Relaxed structures from a DFT study of one Nb atom on free-standing graphene with a four-atom hole (one C and its three neighbours) whose 6 rim atoms each carry one H

They can include metastable forms and reference structures, such as a clean host or a free molecule. Learned potentials proposed many of the starting structures, and made any amorphous part.

A slab (C68H6Nb, net moment 1 μB), relaxed in r2SCAN+rVV10:
75
Lattice="14.7285 0 0 -7.3642 12.7552 0 0 0 14" pbc="T T F"
H -6.3 11.049 5.519
H -5.357 12.679 5.522
C 2.546 0.116 6.444
C 8.533 10.486 6.441
H 0.41 1.692 6.652
H 6.1 11.549 6.654
C -4.915 9.853 6.766
C -3.63 12.079 6.766
C 2.506 1.498 6.912
C 7.317 9.831 6.913
C -3.685 10.627 6.859
C 1.308 2.191 6.991
C 6.118 10.522 6.994
C 4.938 0.01 7.129
C 9.822 8.468 7.129
C -2.456 9.918 7.18
C 4.931 1.427 7.265
C 3.711 2.153 7.256
C -3.686 7.782 7.306
C 8.591 7.765 7.265
C -2.457 8.504 7.311
C 7.353 8.459 7.258
C -1.233 10.626 7.311
C -1.222 12.051 7.307
C 6.139 2.127 7.45
C 1.231 3.538 7.413
C 8.589 6.369 7.449
C 4.913 9.915 7.416
C 7.363 0.001 7.471
C 7.362 1.418 7.51
C 3.687 3.548 7.467
C 6.134 3.545 7.54
C 2.456 4.253 7.521
C 7.358 5.665 7.54
C 9.814 5.665 7.509
C 11.042 6.372 7.469
C -1.231 7.793 7.472
C 6.132 7.783 7.469
C -0.005 8.503 7.51
C 4.906 8.497 7.524
C -0.003 9.92 7.473
C 8.576 2.13 7.62
C 8.582 3.545 7.609
C -0.003 4.232 7.642
C 4.912 4.255 7.561
C 7.357 4.252 7.575
C 9.804 4.258 7.619
C -2.461 5.665 7.577
C -0.005 5.651 7.62
C 2.452 5.668 7.624
C 4.908 5.667 7.615
C -1.233 6.375 7.575
C 1.225 6.373 7.603
C 3.679 6.376 7.642
C 6.133 6.369 7.561
C 1.225 7.793 7.582
C 3.679 7.793 7.625
C 2.454 8.503 7.604
C 2.465 9.929 7.621
C 1.224 10.63 7.576
C 3.696 10.637 7.644
C 1.224 12.049 7.579
C 9.803 0.006 7.718
C 9.796 1.424 7.732
C 11.026 3.554 7.731
C 12.258 4.257 7.716
C 11.002 2.148 7.841
C -1.246 3.532 7.852
C 3.68 12.064 7.854
C 12.207 1.453 8.122
Nb -5.467 11.652 8.088
C 12.174 0.051 8.2
C 13.404 2.182 8.199
H -0.428 1.649 8.481
H 5.72 12.297 8.481

A slab (C68H6Nb, net moment 1 μB), relaxed in r2SCAN+rVV10:
75
Lattice="14.7285 0 0 -7.3642 12.7552 0 0 0 14" pbc="T T F"
H 5.995 11.12 5.462
H -6.152 11.377 5.961
C 6.083 10.408 6.277
C 7.344 9.756 6.569
C 8.551 10.473 6.552
H 5.686 12.645 6.827
H 0.448 1.644 6.984
C -4.926 9.904 6.989
C 4.918 9.883 6.984
C 7.353 8.442 7.12
C 9.817 8.502 7.232
C -3.712 10.64 7.157
C 3.694 10.644 7.198
C -3.688 12.085 7.241
C 4.928 0.022 7.347
C 2.523 0.095 7.28
C 2.522 1.488 7.333
C 1.323 2.197 7.28
C 6.127 7.761 7.292
C 8.591 7.784 7.297
C 4.903 8.477 7.252
C -2.478 9.939 7.304
C 2.464 9.934 7.318
C -3.686 7.808 7.408
C 3.683 7.799 7.438
C -2.463 8.519 7.391
C 2.454 8.512 7.397
C -0.007 9.933 7.405
C -1.235 10.642 7.363
C 1.233 10.64 7.39
C -1.217 12.063 7.372
C 1.244 12.053 7.438
C 3.709 12.051 7.417
H -5.809 12.39 7.36
C 7.38 0.009 7.451
C 4.942 1.436 7.466
C 7.385 1.426 7.534
C 3.74 2.172 7.477
C 6.142 6.374 7.501
C 8.597 6.383 7.502
C -1.232 7.811 7.495
C 1.227 7.806 7.485
C -0.005 8.517 7.456
C 2.484 12.75 7.51
C 9.835 1.426 7.622
C 6.168 2.138 7.55
C 8.613 2.131 7.607
C 1.243 3.554 7.564
C 3.709 3.574 7.579
C 6.156 3.555 7.604
C 8.606 3.553 7.645
C 2.475 4.272 7.624
C 4.934 4.271 7.611
C 7.38 4.261 7.618
C 2.462 5.686 7.627
C 4.917 5.679 7.588
C 7.374 5.673 7.554
C 9.823 5.684 7.593
C -3.683 6.397 7.557
C -1.23 6.397 7.618
C 1.229 6.39 7.585
C 3.689 6.388 7.574
C 12.339 0.009 7.674
C -0.003 4.261 7.739
C 9.822 4.27 7.678
C -2.456 5.693 7.651
C -0.001 5.675 7.658
C 11.042 2.148 7.756
C 11.046 3.566 7.764
C -2.46 4.281 7.783
C 12.263 1.452 7.931
C -1.24 3.568 7.93
C 13.4 2.186 8.196
Nb 6.496 11.174 8.225
H -0.458 1.649 8.538

A slab (C68H6Nb, net moment 1 μB), relaxed in r2SCAN+rVV10:
75
Lattice="14.7285 0 0 -7.3642 12.7552 0 0 0 14" pbc="T T F"
H -6.184 11.42 5.244
C 8.566 10.443 5.698
H 6.109 11.554 5.667
C 7.33 9.813 5.942
C 6.107 10.511 5.955
C -4.945 9.872 6.09
C 7.34 8.441 6.294
C 9.796 8.469 6.341
C -3.71 10.616 6.272
C 8.57 7.757 6.383
C -2.479 9.908 6.396
C 4.911 9.912 6.374
C 4.906 1.405 6.542
H 0.369 1.581 6.53
C 8.567 6.352 6.532
C -3.704 7.777 6.502
C 6.112 7.767 6.462
C -2.474 8.487 6.494
C 4.893 8.486 6.499
C -1.246 10.614 6.482
C -3.697 12.022 6.455
C -1.24 12.029 6.469
C -2.467 12.733 6.475
C -0.014 12.744 6.535
C 2.476 1.437 6.552
C 7.346 1.405 6.571
C 3.7 2.139 6.586
C 6.122 2.114 6.566
C 6.113 3.531 6.599
C 4.889 4.247 6.639
C 7.337 4.238 6.606
C 4.887 5.662 6.648
C 7.339 5.651 6.569
C 9.792 5.655 6.627
C 6.111 6.358 6.569
C 11.022 6.365 6.638
C -1.248 7.782 6.641
C 3.668 7.788 6.635
C -0.017 8.494 6.638
C 2.441 8.499 6.638
C -0.013 9.91 6.577
C 2.458 9.924 6.626
C 1.215 10.622 6.616
C 3.689 10.635 6.626
C 1.213 12.04 6.604
C 2.486 0.032 6.7
C 8.559 2.118 6.655
C 3.667 3.549 6.663
C 8.561 3.534 6.655
C 9.782 4.247 6.712
C 3.663 6.373 6.694
C 1.211 7.79 6.692
H -5.841 12.305 6.719
C 2.428 12.753 6.742
C 9.777 1.413 6.776
C 1.266 2.113 6.81
C 2.428 4.253 6.786
C -2.484 5.661 6.783
C 2.433 5.667 6.778
C -1.252 6.37 6.794
C 1.204 6.37 6.793
C 1.204 3.541 6.909
C 10.999 3.547 6.877
C 12.229 4.253 6.944
C -0.024 5.654 6.898
C 3.67 12.055 6.88
C 10.972 2.14 6.96
C -0.025 4.237 7.056
C -1.292 3.539 7.217
C 12.145 0.037 7.31
C 12.148 1.445 7.326
C 13.311 2.196 7.584
H 5.686 12.275 7.603
H -0.594 1.672 8.044
Nb 2.095 1.08 8.756

A slab (C68H6Nb, net moment 1 μB), relaxed in r2SCAN+rVV10:
75
Lattice="14.7285 0 0 -7.3642 12.7552 0 0 0 14" pbc="T T F"
H -6.218 10.929 5.48
H -5.21 12.661 5.467
H 0.406 1.769 6.421
C 2.533 0.073 6.477
C 8.563 10.525 6.494
H 6.034 11.519 6.451
C -4.892 9.881 6.828
C -3.639 12.048 6.82
C 2.491 1.467 6.895
C 1.287 2.167 6.94
C 7.336 9.863 6.918
C -3.664 10.616 6.88
C 6.128 10.554 6.967
C -2.457 12.74 7.145
C -4.9 8.511 7.152
C -2.448 9.915 7.159
C 4.907 1.417 7.276
C 3.693 2.133 7.273
C -3.676 7.798 7.31
C 8.588 7.794 7.287
C -2.45 8.5 7.302
C 7.361 8.488 7.292
C -1.224 10.624 7.303
C -1.229 12.037 7.309
C 6.121 2.125 7.426
C 1.216 3.532 7.381
C 3.675 3.541 7.437
C 8.583 6.389 7.432
C 11.041 6.384 7.45
C 4.911 9.933 7.405
C 7.35 1.418 7.48
C 6.121 3.544 7.498
C 2.443 4.246 7.479
C 4.898 4.254 7.512
C 7.347 4.26 7.53
C -2.465 5.671 7.543
C 7.353 5.678 7.503
C 9.809 5.678 7.48
C -1.231 6.375 7.55
C 6.128 6.383 7.52
C -1.225 7.788 7.455
C 6.133 7.799 7.454
C 0.002 8.5 7.491
C 4.906 8.513 7.498
C 0.005 9.918 7.46
Nb -6.807 12.442 7.475
C -0.01 12.753 7.453
C 8.562 2.134 7.577
C 8.57 3.554 7.564
C -0.004 4.229 7.606
C 9.795 4.27 7.575
C -0.003 5.65 7.591
C 2.448 5.665 7.577
C 4.9 5.672 7.561
C 1.223 6.371 7.568
C 3.676 6.378 7.593
C 1.226 7.793 7.554
C 3.68 7.799 7.588
C 2.455 8.507 7.578
C 2.466 9.93 7.607
C 1.225 10.63 7.561
C 3.696 10.64 7.628
C 1.217 12.051 7.554
C 9.796 0.014 7.682
C 9.786 1.429 7.691
C 11.018 3.562 7.685
C 12.249 4.26 7.669
C 10.993 2.155 7.802
C -1.254 3.532 7.808
C 3.674 12.072 7.827
C 12.194 1.462 8.093
C 12.161 0.061 8.176
C 13.393 2.189 8.162
H -0.437 1.681 8.519
H 5.688 12.295 8.533

A slab (C68H6Nb, net moment 5 μB), relaxed in r2SCAN+rVV10:
75
Lattice="14.7285 0 0 -7.3642 12.7552 0 0 0 14" pbc="T T F"
H -6.173 11.401 5.397
H 6.036 11.459 5.635
H 0.592 1.878 5.863
C 8.586 10.445 5.91
C 7.367 9.842 6.237
C -4.906 9.884 6.277
C 6.145 10.573 6.301
C -3.676 10.622 6.428
C 4.936 0.004 6.635
C -4.895 8.483 6.557
C 7.377 8.472 6.613
C -2.452 9.922 6.577
C -3.664 12.051 6.561
C 2.54 0.059 6.714
C -3.666 7.789 6.698
C 8.608 7.778 6.654
C -2.439 8.5 6.676
C 4.944 9.941 6.72
C -1.214 10.629 6.669
C -1.205 12.048 6.661
C 7.384 0.002 6.756
Nb 14.273 0.347 6.757
C 2.504 1.435 6.764
C 4.935 1.42 6.755
C 7.381 1.419 6.814
C 1.234 2.11 6.771
C 3.722 2.146 6.81
C 6.16 2.129 6.816
C -3.667 6.378 6.841
C 8.608 6.369 6.804
C -1.216 7.799 6.818
C 6.151 7.793 6.797
C 0.014 8.506 6.833
C 4.929 8.516 6.841
C 0.011 9.922 6.777
C 1.244 10.633 6.841
C 1.244 12.048 6.834
C 8.604 2.129 6.904
C 6.151 3.545 6.877
C 8.604 3.545 6.912
C 3.7 3.552 6.92
C 4.924 4.259 6.924
C 7.377 4.253 6.886
C 7.378 5.668 6.864
C 9.833 5.67 6.865
C 6.15 6.378 6.888
C 1.241 7.799 6.916
C 3.7 7.805 6.947
C 2.471 8.51 6.908
C 2.478 9.932 6.888
C 3.71 10.65 6.928
C 9.829 -0.001 6.994
C 9.823 1.424 7.017
C 1.225 3.522 7.039
C 2.456 4.243 7.034
C 9.829 4.255 6.95
C -2.442 5.675 6.958
C 0.007 5.668 7.046
C 2.463 5.669 7.044
C 4.924 5.675 6.957
C -1.217 6.382 6.954
C 1.237 6.379 7.003
C 3.694 6.383 6.997
H -5.729 12.266 6.956
C 11.046 3.553 7.087
C -2.445 4.263 7.13
C 11.027 2.145 7.161
C -0.002 4.246 7.17
C 3.679 12.051 7.155
C -1.239 3.567 7.348
C 12.186 0.037 7.645
C 12.196 1.457 7.599
C 13.407 2.184 7.794
H 5.452 12.262 8.374
H -0.643 1.899 8.603

A slab (C68H6Nb, net moment 5 μB), relaxed in r2SCAN+rVV10:
75
Lattice="14.7285 0 0 -7.3642 12.7552 0 0 0 14" pbc="T T F"
H 5.938 11.109 5.304
H -6.102 11.569 5.906
C 8.602 10.534 6.231
Nb 13.644 0.206 6.329
C 7.38 9.916 6.392
C 6.124 10.701 6.356
C -4.897 9.911 6.537
C 7.372 8.513 6.639
C 7.368 0.001 6.72
C 7.374 1.425 6.716
C 6.164 2.143 6.733
C 6.145 7.819 6.739
C 8.601 7.803 6.681
C -4.894 8.496 6.674
C -3.681 10.63 6.728
C -1.219 12.047 6.723
C 4.932 0.013 6.781
C 4.948 1.431 6.814
C 8.592 2.136 6.799
C 6.154 3.563 6.761
C 8.598 3.555 6.795
C 7.376 4.27 6.75
C 7.375 5.689 6.752
C 9.827 5.676 6.838
C 6.147 6.406 6.777
C 8.602 6.386 6.752
C -3.67 7.787 6.804
C -2.448 8.493 6.822
C 4.913 8.546 6.821
C -2.459 9.919 6.773
C 4.907 9.962 6.778
C -1.224 10.626 6.791
C 1.217 12.04 6.816
C 4.931 4.28 6.851
C 9.824 4.259 6.886
C 4.922 5.692 6.862
C -3.672 6.371 6.893
C -1.223 7.781 6.939
C 3.69 7.816 6.938
C -0.001 8.492 6.937
C -0.006 9.913 6.862
C 2.449 9.921 6.945
C 1.219 10.625 6.882
C -3.663 12.062 6.924
C 9.793 1.426 6.98
C 3.757 2.155 6.998
C 3.714 3.568 6.992
C -2.449 5.658 7.047
C 3.694 6.394 6.957
C 1.224 7.782 6.991
C 2.454 8.503 6.951
C 3.677 10.639 7.004
C 2.427 12.752 6.993
C 11.033 3.55 7.08
C 2.483 4.26 7.146
C 2.471 5.675 7.073
C -1.22 6.362 7.072
C 1.229 6.366 7.097
C 10.988 2.139 7.174
C 12.272 4.246 7.203
C 0.002 5.64 7.198
C 3.613 12.047 7.25
C 2.597 0.043 7.333
C 2.586 1.444 7.312
C 1.273 3.527 7.404
C -0.004 4.224 7.416
C -1.255 3.537 7.507
C 1.407 2.15 7.566
C 12.118 1.445 7.682
H -5.659 12.298 7.685
C 12.074 0.017 7.824
H 0.59 1.531 7.856
C 13.328 2.145 7.894
H 5.318 12.274 8.581
H -0.775 1.773 8.696

A slab (C68H6Nb, net moment 1 μB), relaxed in r2SCAN+rVV10:
75
Lattice="14.7285 0 0 -7.3642 12.7552 0 0 0 14" pbc="T T F"
H -6.13 11.528 5.458
H 6.124 11.535 5.49
C 6.134 10.502 5.849
C 8.594 10.498 5.82
C 7.363 9.827 5.913
C 7.364 8.443 6.21
C -4.931 9.9 6.173
C 4.93 9.903 6.208
C 6.131 7.762 6.336
C 8.596 7.76 6.324
C 9.816 8.477 6.329
C 7.363 1.409 6.45
C 6.131 6.349 6.449
C 8.597 6.349 6.443
C 4.913 8.48 6.353
C -2.47 9.927 6.4
C 2.47 9.928 6.427
C -3.701 10.637 6.371
C -1.233 10.63 6.431
C 1.233 10.63 6.446
C 3.702 10.639 6.409
C -1.233 12.044 6.419
C 1.233 12.044 6.433
C 0 12.752 6.415
Nb -0.023 0.639 6.524
C 6.133 2.116 6.491
C 8.593 2.117 6.501
C 6.13 3.53 6.515
C 8.595 3.53 6.519
C 7.363 4.234 6.489
C 7.363 5.645 6.458
C 4.904 5.657 6.547
C 9.822 5.657 6.541
C -3.684 7.785 6.463
C 3.683 7.786 6.484
C -2.456 8.503 6.454
C 0 8.51 6.534
C 2.457 8.504 6.476
C 0 9.922 6.462
C -2.465 12.749 6.504
C 2.464 12.749 6.531
C 4.904 1.413 6.553
C 9.822 1.414 6.574
C 4.901 4.24 6.589
C 9.824 4.24 6.593
C -3.678 6.372 6.568
C 3.677 6.373 6.58
C -1.231 7.802 6.565
C 1.23 7.802 6.575
C -3.698 12.042 6.59
C 3.696 12.043 6.629
C 3.693 2.133 6.716
C 11.032 2.135 6.739
C 3.68 3.541 6.731
C 11.044 3.542 6.742
C -2.449 5.675 6.716
C 2.446 5.674 6.721
C -1.227 6.386 6.726
C 1.226 6.386 6.731
C -2.444 4.26 6.878
C 2.441 4.258 6.872
C -0.001 5.68 6.874
C 2.517 0.031 7.022
C 12.208 0.033 7.071
C 2.513 1.421 7.081
C 12.21 1.426 7.118
C -0.001 4.277 7.148
C -1.255 3.582 7.204
C 1.249 3.578 7.192
C 1.326 2.149 7.509
C 13.393 2.159 7.539
H -5.64 12.219 7.531
H 5.624 12.225 7.6
H -0.989 1.903 8.542
H 1.001 1.891 8.519

A slab (C68H6Nb, net moment 3 μB), relaxed in r2SCAN+rVV10:
75
Lattice="14.7285 0 0 -7.3642 12.7552 0 0 0 14" pbc="T T F"
H 0.233 0.657 5.454
H 5.686 12.425 5.989
C 12.188 0.106 6.49
H -6.105 11.494 6.481
C 12.213 1.465 6.742
C 3.674 12.068 6.747
C 9.81 0.015 6.897
C 9.8 1.435 6.925
C 11.011 2.159 6.925
C 3.682 10.646 6.887
C 8.583 2.141 7.016
C 13.5 2.097 7.012
C 11.042 3.566 7.038
C 3.674 7.795 7.035
C 4.903 8.49 7.001
C 2.459 9.938 6.975
C 4.908 9.91 7.005
C 1.224 10.642 7.014
C 1.223 12.057 7
C 7.363 0.012 7.081
C 7.365 1.429 7.08
C -1.215 3.544 7.114
C 6.143 3.557 7.143
C 8.592 3.554 7.06
C -2.441 4.261 7.075
C 7.368 4.261 7.097
C 9.822 4.266 7.077
C -2.448 5.677 7.147
C 4.91 5.676 7.128
C 7.366 5.673 7.102
C 9.824 5.68 7.129
C 3.678 6.383 7.124
C 6.136 6.372 7.097
C 8.598 6.378 7.123
C 1.228 7.807 7.137
C 6.13 7.782 7.072
C -0.002 8.517 7.146
C 2.452 8.514 7.053
C 7.362 8.465 7.11
C -0.002 9.934 7.113
C 7.352 9.87 7.13
C 8.565 10.585 7.098
Nb 0.258 0.495 7.193
C 6.15 2.141 7.166
C 4.917 4.269 7.184
C 0.001 5.675 7.235
C 2.454 5.682 7.234
C -3.678 6.388 7.171
C -1.224 6.388 7.184
C 1.227 6.39 7.217
C -3.682 7.807 7.238
C -1.228 7.811 7.184
C 8.598 7.787 7.154
C -2.455 8.521 7.223
C 6.137 10.525 7.203
C -1.229 10.643 7.191
C -1.226 12.06 7.177
C 4.921 0.019 7.307
C 4.935 1.438 7.292
C 3.698 3.572 7.309
C 0.001 4.251 7.288
C -4.911 8.51 7.252
C -4.924 9.941 7.267
C -2.462 9.94 7.259
C 3.735 2.169 7.394
C 2.461 4.273 7.37
C -3.688 10.655 7.357
C 1.237 3.555 7.48
C -3.665 12.074 7.504
H 6.126 11.538 7.585
C 2.548 1.496 7.729
C 1.301 2.165 7.707
C 2.567 0.093 7.889
H -0.923 1.72 8.099
H -5.513 12.333 8.546

A slab (C68H6Nb, net moment 3 μB), relaxed in r2SCAN+rVV10:
75
Lattice="14.7285 0 0 -7.3642 12.7552 0 0 0 14" pbc="T T F"
H -0.117 0.688 5.1
H -6.125 11.5 5.783
H 6.121 11.523 5.872
C 8.611 10.497 6.201
C 6.147 10.521 6.312
C 7.38 9.839 6.361
C -4.906 9.912 6.575
C 7.381 8.466 6.702
C 4.952 9.927 6.721
C 8.613 7.782 6.807
C -4.894 8.497 6.779
C -2.449 9.944 6.845
C -3.678 10.646 6.768
C 4.928 0.017 6.916
C 7.388 0.018 6.923
Nb -0.193 0.678 6.865
C -3.666 7.808 6.925
C 6.152 7.786 6.855
C -2.436 8.522 6.913
C 4.934 8.504 6.878
C 2.492 9.949 6.949
C -1.21 10.649 6.897
C 3.726 10.662 6.935
C -1.208 12.065 6.884
C 4.929 1.433 6.989
C 7.385 1.431 6.972
C 6.158 2.138 6.991
C 8.612 2.14 7.041
C 6.151 3.553 7.022
C 7.381 4.259 7.018
C 7.381 5.67 6.981
C 9.837 5.683 7.046
C -3.665 6.398 7.05
C 6.151 6.374 6.973
C 8.613 6.375 6.951
C -1.212 7.823 7.031
C 3.704 7.808 7.008
C 0.02 8.528 7.012
C 2.479 8.524 6.99
C 0.02 9.942 6.95
C 1.256 10.652 6.958
C -3.677 12.063 6.95
C 1.257 12.065 6.955
C 9.851 0.016 7.071
C 9.839 1.437 7.119
C 3.711 2.153 7.075
C 3.694 3.56 7.127
C 8.61 3.554 7.056
C 4.922 4.263 7.067
C 9.836 4.267 7.119
C 4.924 5.678 7.057
C 3.697 6.392 7.093
C 1.25 7.819 7.06
C 2.487 1.444 7.227
C -2.437 5.702 7.185
C 2.466 5.686 7.199
C -1.213 6.408 7.179
C 1.244 6.401 7.185
C 3.719 12.065 7.163
C 2.535 0.051 7.267
C 1.232 2.128 7.32
C 11.044 2.162 7.277
C 11.053 3.571 7.265
C 2.457 4.263 7.263
C 0.012 5.697 7.286
C 1.233 3.546 7.404
C -2.439 4.292 7.36
C 0.002 4.287 7.473
C 12.237 0.06 7.604
C -1.238 3.614 7.613
C 12.224 1.461 7.654
H -5.689 12.255 7.664
C 13.428 2.2 7.969
H 5.627 12.244 8.167
H -0.78 1.929 8.9

A slab (C68H6Nb, net moment 1 μB), relaxed in r2SCAN+rVV10:
75
Lattice="14.7285 0 0 -7.3642 12.7552 0 0 0 14" pbc="T T F"
H -6.335 11.283 5.51
H -5.561 12.595 5.478
H 0.518 1.851 5.824
H 6.015 11.378 5.846
C 2.61 0.148 6.117
C 8.538 10.429 6.146
C -4.916 9.885 6.408
C -3.678 10.63 6.412
C -3.649 12.074 6.394
C 2.549 1.492 6.503
C 1.315 2.184 6.528
C 7.347 9.808 6.537
C 6.13 10.53 6.562
C 4.933 0.002 6.742
C -2.458 9.925 6.661
Nb 14.336 0.225 6.832
C -4.898 8.488 6.755
C -2.444 8.504 6.802
C -1.22 10.624 6.803
C 4.942 1.414 6.918
C 3.733 2.147 6.909
C -3.67 7.788 6.854
C -1.219 7.797 6.941
C 8.613 7.774 6.938
C 7.373 8.455 6.938
C 0.004 9.916 6.947
C -1.212 12.043 6.852
C 1.247 3.53 6.964
C -3.666 6.374 7.009
C -1.215 6.376 7.046
C 0.01 8.5 6.977
C 4.932 9.914 6.997
C 0.014 12.747 7.012
C 7.383 1.407 7.095
C 6.162 2.116 7.085
C 3.707 3.544 7.106
C 0.009 4.236 7.143
C 2.471 4.243 7.122
C -2.437 5.666 7.07
C 0.01 5.66 7.1
C 9.84 5.662 7.097
C 1.24 6.372 7.117
C 8.615 6.365 7.096
C 1.238 7.791 7.078
C 6.151 7.777 7.132
C 2.467 8.499 7.131
C 4.926 8.498 7.15
C 2.469 9.92 7.122
C 1.236 10.624 7.061
C 1.241 12.037 7.083
C 8.61 2.116 7.185
C 6.158 3.534 7.184
C 8.612 3.534 7.197
C 11.062 3.539 7.247
C 4.932 4.247 7.211
C 7.385 4.243 7.207
C 9.839 4.245 7.183
C -2.432 4.25 7.218
C 2.466 5.663 7.2
C 7.385 5.66 7.193
C 6.154 6.364 7.224
C 3.694 7.792 7.215
C 3.701 10.634 7.172
C 2.469 12.74 7.232
C 9.832 1.41 7.253
C 11.047 2.128 7.33
C -1.212 3.547 7.344
C 4.926 5.661 7.26
C 3.694 6.372 7.25
C 3.687 12.036 7.366
C 12.243 1.439 7.688
C 12.23 0.02 7.779
C 13.467 2.159 7.765
H -0.505 1.865 8.506
H 5.501 12.274 8.522

A slab (C68H6Nb, net moment 1 μB), relaxed in r2SCAN+rVV10:
75
Lattice="14.7285 0 0 -7.3642 12.7552 0 0 0 14" pbc="T T F"
H -6.324 11.274 5.464
H -5.583 12.605 5.527
H 6.019 11.39 5.825
H 0.517 1.866 5.857
C 8.54 10.422 6.106
C 2.596 0.15 6.16
C -4.918 9.881 6.387
C -3.682 10.63 6.411
C -3.658 12.074 6.414
C 7.345 9.805 6.495
C 6.129 10.528 6.523
C 2.54 1.492 6.552
C 1.306 2.185 6.579
C 9.827 8.485 6.736
C -2.462 9.925 6.66
C 4.926 0.001 6.759
Nb 14.337 0.237 6.838
C -3.673 7.787 6.85
C -2.448 8.504 6.802
C -1.224 10.624 6.801
C 4.935 1.412 6.946
C 8.609 7.771 6.911
C 7.37 8.453 6.901
C 0 9.917 6.941
C -1.218 12.043 6.855
C 3.726 2.146 6.95
C 1.242 3.532 7.014
C -3.67 6.373 7.012
C -1.223 7.798 6.95
C 0.006 8.501 6.98
C 4.93 9.914 6.96
C 1.234 10.624 7.044
C 0.009 12.747 7.008
C 7.379 1.406 7.098
C 6.157 2.115 7.1
C 3.703 3.544 7.144
C -2.441 5.667 7.088
C 0.006 5.662 7.135
C 9.836 5.661 7.093
C -1.22 6.377 7.068
C 1.236 6.374 7.141
C 8.611 6.364 7.08
C 1.235 7.792 7.083
C 6.148 7.777 7.102
C 2.464 8.5 7.119
C 4.923 8.498 7.119
C 2.467 9.921 7.099
C 3.699 10.634 7.141
C 1.237 12.037 7.068
C 9.828 1.41 7.247
C 8.606 2.116 7.183
C 6.153 3.533 7.197
C 8.608 3.534 7.197
C 0.004 4.238 7.187
C 2.466 4.245 7.165
C 4.928 4.247 7.231
C 7.38 4.242 7.207
C 9.835 4.244 7.185
C -2.437 4.251 7.24
C 2.462 5.665 7.227
C 7.381 5.659 7.182
C 6.15 6.364 7.21
C 3.692 7.793 7.201
C 2.466 12.74 7.216
C 11.043 2.128 7.333
C 11.057 3.539 7.257
C 4.923 5.663 7.265
C 3.692 6.374 7.257
C 3.685 12.036 7.343
C -1.218 3.549 7.379
C 12.236 1.437 7.693
C 12.226 0.017 7.767
C 13.459 2.157 7.79
H -0.521 1.858 8.536
H 5.494 12.263 8.508

A slab (C68H6Nb, net moment 1 μB), relaxed in r2SCAN+rVV10:
75
Lattice="14.7285 0 0 -7.3642 12.7552 0 0 0 14" pbc="T T F"
H -6.012 11.317 5.401
H 6.012 11.454 5.618
C 8.596 10.59 6.216
C 7.352 9.888 6.334
C 6.125 10.582 6.279
C -4.906 9.929 6.637
C 7.353 8.507 6.69
C 4.895 9.939 6.685
C 7.35 0.016 6.762
C 7.347 1.438 6.757
C 6.122 2.149 6.793
C 8.565 2.152 6.813
C 6.119 3.568 6.829
C 8.573 3.57 6.843
C 7.346 4.278 6.82
C 7.348 5.695 6.829
C 6.12 6.401 6.844
C 8.578 6.403 6.839
C 6.124 7.815 6.781
C 8.581 7.812 6.762
C -4.911 8.525 6.778
C 4.892 8.528 6.808
C -3.7 10.642 6.832
C -1.24 12.058 6.792
C 1.216 12.063 6.814
C 4.894 0.015 6.861
C 9.802 0.025 6.895
C 4.902 1.438 6.88
C 9.787 1.444 6.919
C 4.893 4.279 6.925
C 9.798 4.284 6.944
C 4.893 5.693 6.927
C 9.805 5.695 6.93
C -3.688 7.813 6.933
C 3.668 7.815 6.949
C -2.461 8.514 6.949
C -2.465 9.932 6.882
C -0.008 9.934 6.93
C 2.452 9.939 6.916
C -1.236 10.642 6.874
C 1.218 10.646 6.896
C 3.684 10.65 6.878
C -3.694 6.396 7.011
C 3.666 6.396 7.011
C -0.009 8.515 7.033
C 2.443 8.518 6.97
C -3.692 12.064 7.013
C 3.701 2.156 7.07
C 10.98 2.167 7.123
C 3.675 3.571 7.077
C 11.016 3.579 7.111
C -1.232 7.8 7.064
C 1.214 7.804 7.073
C 3.671 12.079 7.055
C -2.471 5.686 7.169
C 2.443 5.684 7.162
C -1.236 6.388 7.212
C 1.213 6.388 7.213
Nb 7.496 12.323 7.175
C 2.448 4.269 7.262
C 12.245 4.275 7.281
C -0.011 5.665 7.353
C 2.526 0.031 7.456
C 12.152 0.059 7.489
C 2.546 1.453 7.485
C 12.144 1.468 7.508
C -1.28 3.559 7.615
C 1.25 3.556 7.611
C -0.01 4.255 7.6
C 1.417 2.174 7.89
C 13.286 2.189 7.866
H 5.545 12.282 8.101
H -5.436 12.279 8.256
H -0.726 1.615 8.419
H 0.793 1.655 8.599
